Relaxed structures from a DFT study of an adlayer of Cp on Ni/Si-terminated NiSi(010) (axes b < a < c)

They can include metastable forms and reference structures, such as a clean host or a free molecule. Learned potentials proposed many of the starting structures, and made any amorphous part.

A slab (C45H45Ni60Si60), relaxed in rev-vdW-DF2 with the first 48 atoms held:
210
Lattice="15.2252 0 0 -4.7476 11.3801 0 0 0 25" pbc="T T F"
Ni 6.304 1.151 6
Ni 13.917 1.151 6
Ni 0.941 2.584 6
Ni 8.554 2.584 6
Si 3.21 2.788 6
Si 10.822 2.788 6
Si -1.292 3.429 6
Si 6.32 3.429 6
Ni 2.184 4.944 6
Ni 9.797 4.944 6
Ni 4.434 6.378 6
Ni 12.046 6.378 6
Si -0.91 6.582 6
Si 6.702 6.582 6
Si 2.2 7.222 6
Si 9.813 7.222 6
Ni -1.936 8.738 6
Ni 5.677 8.738 6
Ni 0.314 10.171 6
Ni 7.926 10.171 6
Si 2.582 10.375 6
Si 10.195 10.375 6
Si -1.92 11.015 6
Si 5.693 11.015 6
Si 4.785 0.365 7.682
Si 12.397 0.365 7.682
Si 0.283 1.005 7.682
Si 7.895 1.005 7.682
Ni 2.552 1.209 7.682
Ni 10.164 1.209 7.682
Ni 4.801 2.643 7.682
Ni 12.414 2.643 7.682
Si 0.665 4.158 7.682
Si 8.277 4.158 7.682
Si 3.775 4.798 7.682
Si 11.388 4.798 7.682
Ni -1.569 5.003 7.682
Ni 6.044 5.003 7.682
Ni 0.681 6.436 7.682
Ni 8.294 6.436 7.682
Si 4.157 7.952 7.682
Si 11.77 7.952 7.682
Si -0.345 8.592 7.682
Si 7.268 8.592 7.682
Ni 1.924 8.796 7.682
Ni 9.537 8.796 7.682
Ni -3.439 10.229 7.682
Ni 4.174 10.229 7.682
Ni 8.579 2.548 9.32
Si 6.288 3.373 9.325
Ni 12.079 6.346 9.33
Si 6.599 6.628 9.252
Si 9.885 7.197 9.287
Ni 5.638 8.77 9.34
Ni 7.931 10.191 9.339
Si 10.201 10.427 9.335
Ni 6.304 1.113 9.376
Ni 13.901 1.155 9.4
Ni 0.932 2.585 9.35
Si 10.869 2.742 9.401
Si 3.204 2.765 9.375
Si -1.337 3.437 9.397
Ni 2.146 4.927 9.391
Ni 9.829 4.9 9.398
Ni 4.372 6.37 9.37
Si -0.874 6.543 9.4
Si 2.133 7.225 9.418
Ni -1.908 8.738 9.364
Ni 0.322 10.175 9.354
Si 2.602 10.309 9.401
Si -1.929 11.044 9.387
Si 5.682 11.038 9.383
Ni 8.261 6.449 10.765
Si 8.173 4.171 10.874
Si 11.757 7.986 10.943
Si 7.319 8.59 10.931
Ni 9.552 8.835 10.938
Si 4.752 0.398 11.023
Si 7.959 0.927 10.975
Si 0.357 1.031 11.021
Si 3.793 4.725 10.994
Ni 6.051 4.992 10.953
Si 4.108 7.986 11.024
Si -0.247 8.591 11.005
Ni -3.449 10.285 11.033
Si 12.396 0.298 11.13
Ni 10.231 1.185 11.133
Ni 4.775 2.678 11.116
Si 0.587 4.099 11.091
Si 11.431 4.769 11.089
Ni 2.588 1.255 11.172
Ni 12.411 2.613 11.192
Ni -1.561 4.999 11.155
Ni 0.651 6.426 11.184
Ni 1.964 8.799 11.215
Ni 4.169 10.239 11.162
Ni 8.499 2.561 12.349
Si 9.834 7.12 12.31
Ni -1.941 8.746 12.337
Ni 6.32 1.169 12.432
Ni 9.584 4.892 12.432
Ni 4.446 6.322 12.399
Ni 5.729 8.662 12.44
Ni 14.007 1.003 12.549
Ni 2.175 4.821 12.46
Si 6.717 6.602 12.498
Si 6.435 3.465 12.645
Ni 11.905 6.442 12.604
Ni 0.22 10.219 12.565
Si 10.684 2.892 12.734
Si -1.053 6.726 12.711
Ni 7.931 10.019 12.711
Si 10.188 10.282 12.73
Si 5.745 10.941 12.73
Si -1.923 10.988 12.722
Ni 0.909 2.548 12.778
Si -1.286 3.307 12.755
Si 2.274 7.071 12.769
Si 2.481 10.5 12.803
Si 3.192 2.836 12.897
C 8.351 4.934 14.024
C 7.734 6.329 14.15
H 12.384 4.714 14.166
H 8.508 7.12 14.215
H 11.286 8.768 14.156
H 0.413 8.913 14.219
H 4.777 3.792 14.265
H 6.147 8.336 14.315
C 6.595 9.355 14.287
H 8.72 1.169 14.395
C -0.304 1.816 14.384
C 7.112 4.079 14.394
H 14.698 0.743 14.536
H 2.079 5.553 14.503
C 12.567 5.729 14.501
H 4.617 6.454 14.485
C -4.005 9.843 14.453
C -2.638 10.531 14.493
H 11.328 1.598 14.592
C 4.093 3.001 14.649
C -1.293 6.323 14.647
H 3.055 8.966 14.62
H -1.884 9.699 14.58
H 5.501 1.189 14.673
C 10.607 2.437 14.668
C 13.84 2.812 14.734
C 2.437 9.882 14.709
C 5.733 10.511 14.704
H 7.358 3.097 14.799
H 9.114 4.771 14.81
C 2.354 6.61 14.76
C 7.901 9.595 14.826
C 0.911 2.36 14.935
H 12.863 2.382 14.919
H -0.475 5.62 14.866
H 8.636 8.804 14.941
C 0.979 9.603 14.862
H 4.705 10.247 14.92
C 9.271 1.878 15.013
H 1.82 1.78 15.075
C 3.785 6.765 15.122
C 4.905 1.906 15.248
C 6.858 6.192 15.349
C 11.681 6.44 15.308
C 6.451 4.913 15.442
H 10.626 6.199 15.44
C -1.502 7.406 15.614
C 6.515 11.209 15.729
C -0.809 3.637 15.793
C 3.468 3.65 15.83
H 2.887 4.558 15.787
C 10.711 10.032 15.797
C 7.781 10.707 15.753
C -2.587 11.227 15.78
C 10.928 3.279 15.852
C 0.528 3.397 15.874
H 11.839 3.839 16.004
C 1.652 7.017 15.998
H 6.575 7.013 16.006
C -2.814 7.444 16.013
H -0.738 8.088 15.965
C 2.77 10.604 15.959
H 3.003 0.453 16.108
C 0.541 10.127 16.052
C 8.888 2.324 16.244
H 5.77 4.515 16.192
H 0.599 6.888 16.183
H 9.872 9.496 16.225
H 3.751 10.949 16.264
H 10.896 0.624 16.373
H -1.356 4.358 16.398
C 3.891 7.297 16.373
H 8.571 11.085 16.398
H -0.468 10.072 16.454
C -3.697 10.887 16.538
C 4.771 1.954 16.605
H 1.197 3.879 16.578
H -3.232 8.143 16.733
C 1.66 10.696 16.743
H 7.957 2.072 16.751
C 9.914 3.197 16.761
C 2.563 7.423 16.927
H 4.809 7.56 16.896
C 3.879 3.032 16.967
H 5.254 1.298 17.321
H -3.893 11.219 17.559
H 9.887 3.699 17.728
H 1.643 11.099 17.755
H 2.335 7.771 17.934
H 3.625 3.327 17.985

A slab (C45H45Ni60Si60), relaxed in rev-vdW-DF2 with the first 48 atoms held:
210
Lattice="15.2252 0 0 -4.7476 11.3801 0 0 0 25" pbc="T T F"
Ni 6.304 1.151 6
Ni 13.917 1.151 6
Ni 0.941 2.584 6
Ni 8.554 2.584 6
Si 3.21 2.788 6
Si 10.822 2.788 6
Si -1.292 3.429 6
Si 6.32 3.429 6
Ni 2.184 4.944 6
Ni 9.797 4.944 6
Ni 4.434 6.378 6
Ni 12.046 6.378 6
Si -0.91 6.582 6
Si 6.702 6.582 6
Si 2.2 7.222 6
Si 9.813 7.222 6
Ni -1.936 8.738 6
Ni 5.677 8.738 6
Ni 0.314 10.171 6
Ni 7.926 10.171 6
Si 2.582 10.375 6
Si 10.195 10.375 6
Si -1.92 11.015 6
Si 5.693 11.015 6
Si 4.785 0.365 7.682
Si 12.397 0.365 7.682
Si 0.283 1.005 7.682
Si 7.895 1.005 7.682
Ni 2.552 1.209 7.682
Ni 10.164 1.209 7.682
Ni 4.801 2.643 7.682
Ni 12.414 2.643 7.682
Si 0.665 4.158 7.682
Si 8.277 4.158 7.682
Si 3.775 4.798 7.682
Si 11.388 4.798 7.682
Ni -1.569 5.003 7.682
Ni 6.044 5.003 7.682
Ni 0.681 6.436 7.682
Ni 8.294 6.436 7.682
Si 4.157 7.952 7.682
Si 11.77 7.952 7.682
Si -0.345 8.592 7.682
Si 7.268 8.592 7.682
Ni 1.924 8.796 7.682
Ni 9.537 8.796 7.682
Ni -3.439 10.229 7.682
Ni 4.174 10.229 7.682
Ni 8.562 2.568 9.327
Ni 12.067 6.343 9.324
Si 6.606 6.624 9.261
Si 2.194 7.154 9.319
Si 9.863 7.189 9.295
Ni 5.647 8.746 9.34
Ni 7.933 10.176 9.346
Si 2.604 10.393 9.329
Si 10.185 10.43 9.319
Ni 6.304 1.148 9.368
Ni 13.9 1.157 9.38
Ni 0.941 2.591 9.373
Si 10.864 2.733 9.397
Si 3.219 2.781 9.396
Si -1.313 3.434 9.398
Si 6.237 3.41 9.358
Ni 2.161 4.899 9.393
Ni 9.822 4.897 9.415
Ni 4.386 6.343 9.37
Si -0.886 6.52 9.377
Ni -1.905 8.733 9.408
Ni 0.31 10.201 9.403
Si 5.722 11.03 9.357
Si -1.915 11.059 9.377
Ni 8.232 6.458 10.806
Si 8.123 4.197 10.87
Si 11.745 7.99 10.928
Ni 1.992 8.793 10.878
Ni 9.547 8.827 10.942
Si 4.727 0.467 11.03
Si 7.999 0.904 10.954
Si 0.336 1.025 11.022
Ni 5.996 5.039 11.021
Si -0.222 8.522 10.976
Si 7.297 8.591 10.973
Ni 4.232 10.208 11.025
Ni -3.462 10.313 10.981
Si 12.422 0.285 11.138
Ni 10.256 1.181 11.121
Si 11.458 4.731 11.067
Si 3.735 4.8 11.124
Ni -1.53 4.976 11.149
Ni 0.683 6.393 11.115
Si 4.132 7.925 11.083
Ni 2.569 1.271 11.151
Ni 12.431 2.592 11.183
Ni 4.754 2.727 11.167
Si 0.661 4.095 11.153
Ni 8.502 2.568 12.295
Si 9.865 7.087 12.285
Ni -1.964 8.786 12.306
Ni 6.371 1.158 12.404
Ni 9.595 4.881 12.386
Ni 0.308 10.161 12.423
Ni 11.956 6.401 12.542
Ni 5.728 8.688 12.509
Ni 14.031 0.931 12.588
Si 6.676 6.612 12.594
Si 2.212 7.198 12.641
Si 2.545 10.415 12.597
Si 10.679 2.881 12.714
Si 6.44 3.467 12.665
Ni 2.156 4.889 12.673
Ni 4.371 6.375 12.701
Si -1.013 6.721 12.658
Ni 7.935 10.013 12.727
Si -1.868 11.005 12.739
Si 5.769 10.956 12.743
Ni 0.913 2.524 12.792
Si -1.285 3.284 12.756
Si 10.207 10.165 12.763
Si 3.184 2.778 12.957
C 8.406 4.919 14.006
H 12.186 5.046 14.087
C 1.891 8.343 14.095
C -2.605 9.335 14.096
H 5.763 1.05 14.241
C 7.786 6.307 14.186
H 8.553 7.107 14.232
H 3.963 9.071 14.333
C 0.639 9.183 14.264
C 2.939 9.443 14.275
H 14.586 0.72 14.418
C -0.363 1.802 14.351
C 7.184 4.042 14.393
H 4.654 5.561 14.395
H 6.208 8.414 14.416
H 10.681 8.4 14.434
H -0.308 8.666 14.366
C 6.67 9.424 14.372
C 11.121 9.41 14.355
H 8.727 1.14 14.459
H 4.722 3.612 14.483
H -0.423 5.352 14.547
H 11.33 1.648 14.577
C 10.585 2.469 14.642
C 12.649 5.88 14.632
C -1.119 6.209 14.59
C -2.117 10.702 14.63
C 4.165 2.672 14.709
C 13.827 2.834 14.723
H 2.134 4.629 14.652
H -2.168 8.541 14.711
H 7.456 3.053 14.762
H 9.191 4.754 14.769
C 5.858 10.628 14.781
H 12.837 2.437 14.913
C 3.819 6.138 14.852
C 8.008 9.635 14.855
H -1.072 10.727 14.942
C 5.196 1.63 14.988
C 0.858 2.216 14.974
H 1.957 7.718 14.999
H 8.725 8.832 15.004
H 1.735 1.59 15.073
C 9.292 1.852 15.06
C 2.541 5.529 15.138
H 4.839 10.454 15.12
C 6.986 6.121 15.432
C 1.023 10.036 15.383
C 2.375 10.205 15.406
C 6.576 4.84 15.501
C -4.138 10.165 15.647
C 7.964 10.792 15.73
C 6.722 11.346 15.724
C 10.927 3.336 15.802
C -0.79 3.594 15.815
C 12.089 6.467 15.752
C -0.92 7.027 15.795
C -3.04 10.94 15.762
C 0.516 3.231 15.942
H 11.814 3.945 15.89
C 4.082 7.041 15.933
H 11.043 6.387 16.05
H 4.947 7.687 16.043
C 3.645 2.968 16.084
H 6.759 6.908 16.148
H 0.034 7.435 16.111
H 0.324 10.461 16.095
H 2.945 10.838 16.09
C 5.316 1.445 16.332
C 8.968 2.275 16.315
H 2.974 3.778 16.312
H 5.932 4.413 16.272
C 2.069 6.041 16.349
H 8.785 11.154 16.343
H 11.15 0.78 16.369
H -1.304 4.332 16.428
H 10.324 10.048 16.411
C -2.108 7.149 16.479
H 1.962 0.183 16.622
H 1.189 3.609 16.702
H 6.02 0.785 16.832
C 9.98 3.2 16.772
C 3.026 6.974 16.837
H 8.079 1.989 16.877
H 1.152 5.758 16.857
C 4.349 2.269 17.011
H -2.253 7.708 17.403
H 9.986 3.7 17.741
H 2.939 7.549 17.758
H 4.239 2.36 18.092
